Relaxed surfaces of Ag15Po3Li5 (P-3)

Miller indices refer to the conventional cell with roughly a = 5.0 Å, c = 45.0 Å. A slab's termination, or an adsorbate's site, needn't be the most stable one. Unless it was free, the lattice is the bulk crystal's, which may come from another functional.

A (0001) slab (30 Ag, 10 Li and 6 Po atoms), relaxed in r2SCAN with the first 37 atoms held:
46
Lattice="4.9891 0 0 -2.4945 4.3206 0 0 0 57.0627" pbc="T T F"
Po 0 2.88 11.737
Li 2.495 1.44 12.634
Li 0 2.88 14.624
Po 2.495 1.44 15.521
Li 0 0 16.433
Li 2.495 1.44 18.4
Po 0 0 19.33
Li 0 2.88 20.058
Li 0 0 22.362
Po 0 2.88 22.956
Ag 3.344 0.026 25.397
Ag 0.845 1.412 25.397
Ag 3.295 2.883 25.397
Ag 1.657 0.011 27.76
Ag 4.151 1.43 27.76
Ag 1.675 2.881 27.76
Ag 0 2.88 30.116
Ag 0 0 30.155
Ag 2.495 1.44 30.154
Ag 0.828 1.445 32.529
Ag -1.657 2.881 32.529
Ag 0.829 4.315 32.529
Ag 1.663 0.004 34.917
Ag 4.154 1.439 34.917
Ag 1.666 2.878 34.917
Ag 0.828 1.443 37.308
Ag -1.659 2.882 37.308
Ag 0.831 4.317 37.308
Ag 1.666 0.006 39.696
Ag 4.151 1.44 39.696
Ag 1.667 2.875 39.696
Ag 0 0 42.069
Ag 2.495 1.44 42.109
Ag 0 2.88 42.071
Ag 0.819 1.44 44.465
Ag -1.657 2.891 44.465
Ag 0.838 4.31 44.465
Li 2.495 1.44 7.392
Po 0 0 7.885
Li 0 2.88 8.883
Li 0 0 10.788
Ag -0.814 1.44 46.832
Ag 1.655 2.896 46.832
Ag -0.841 4.306 46.832
Po 2.495 1.44 49.315
Li 0 0 49.352

A (0001) slab (30 Ag, 10 Li and 6 Po atoms), relaxed in r2SCAN with the first 38 atoms held:
46
Lattice="4.9891 0 0 -2.4945 4.3206 0 0 0 57.4004" pbc="T T F"
Po 2.495 1.44 11.896
Li 0 0 12.809
Li 2.495 1.44 14.775
Po 0 0 15.705
Li 0 2.88 16.433
Li 0 0 18.738
Po 0 2.88 19.331
Ag 3.344 0.026 21.773
Ag 0.845 1.412 21.773
Ag 3.295 2.883 21.773
Ag 1.657 0.011 24.135
Ag 4.151 1.43 24.135
Ag 1.675 2.881 24.135
Ag 0 0 26.531
Ag 2.495 1.44 26.53
Ag 0 2.88 26.491
Ag 0.828 1.445 28.905
Ag -1.657 2.881 28.905
Ag 0.829 4.315 28.905
Ag 1.663 0.004 31.292
Ag 4.154 1.439 31.292
Ag 1.666 2.878 31.292
Ag 0.828 1.443 33.683
Ag -1.659 2.882 33.683
Ag 0.831 4.317 33.683
Ag 1.666 0.006 36.071
Ag 4.151 1.44 36.071
Ag 1.667 2.875 36.071
Ag 0 0 38.445
Ag 0 2.88 38.446
Ag 2.495 1.44 38.484
Ag 0.819 1.44 40.84
Ag -1.657 2.891 40.84
Ag 0.838 4.31 40.84
Ag -0.8 1.438 43.203
Ag 1.649 2.909 43.203
Ag -0.849 4.295 43.203
Po 2.495 1.44 45.645
Li 0 0 7.553
Po 0 2.88 8.043
Li 2.495 1.44 9.039
Li 0 2.88 10.949
Li 0 0 46.291
Li 2.495 1.44 48.507
Po 0 0 49.336
Li 0 2.88 49.844
